Relaxed crystal structures

CuPdAsSe2 (Cmc21), relaxed in r2SCAN:
{"group": "Cmc2_1", "cell": {"a": 3.889, "b": 16.486, "c": 6.124}, "sites": [["Cu", "4a", 0, 0.0511, 0], ["Pd", "4a", 0, 0.3206, 0.0154], ["As", "4a", 0, 0.2647, 0.3973], ["Se", "4a", 0, 0.0832, 0.6267], ["Se", "4a", 0, 0.3819, 0.6361]]}

Rb2Pd3Se4 (Fddd), relaxed in r2SCAN:
{"group": "Fddd", "origin": 2, "cell": {"a": 6.399, "b": 11.168, "c": 27.602}, "sites": [["Rb", "16g", 0.125, 0.125, 0.5497], ["Pd", "8a", 0.125, 0.125, 0.125], ["Pd", "16g", 0.125, 0.125, 0.3745], ["Se", "32h", 0.1212, 0.2912, 0.0657]]}

K2Pd3Se4 (Fddd), relaxed in r2SCAN:
{"group": "Fddd", "origin": 2, "cell": {"a": 6.356, "b": 11.021, "c": 26.554}, "sites": [["K", "16g", 0.125, 0.125, 0.5508], ["Pd", "8a", 0.125, 0.125, 0.125], ["Pd", "16g", 0.125, 0.125, 0.3741], ["Se", "32h", 0.1189, 0.2918, 0.0628]]}

CuPdSe4 (P2/c), relaxed in r2SCAN:
{"group": "P2/c", "cell": {"a": 7.941, "b": 4.016, "c": 9.182, "beta": 122.71}, "sites": [["Cu", "2e", 0, 0.0332, 0.25], ["Pd", "2b", 0.5, 0.5, 0], ["Se", "4g", 0.1981, 0.4101, 0.7107], ["Se", "4g", 0.2915, 0.0958, 0.5368]]}

PbCuPdSe3 (P212121), relaxed in r2SCAN:
{"group": "P2_12_12_1", "cell": {"a": 5.295, "b": 7.987, "c": 13.138}, "sites": [["Pb", "4a", 0.121, 0.121, 0.1345], ["Cu", "4a", 0.0186, 0.1132, 0.4402], ["Pd", "4a", 0.003, 0.6384, 0.7516], ["Se", "4a", 0.2413, 0.132, 0.9109], ["Se", "4a", 0.2372, 0.6392, 0.9149], ["Se", "4a", 0.2414, 0.3874, 0.7021]]}
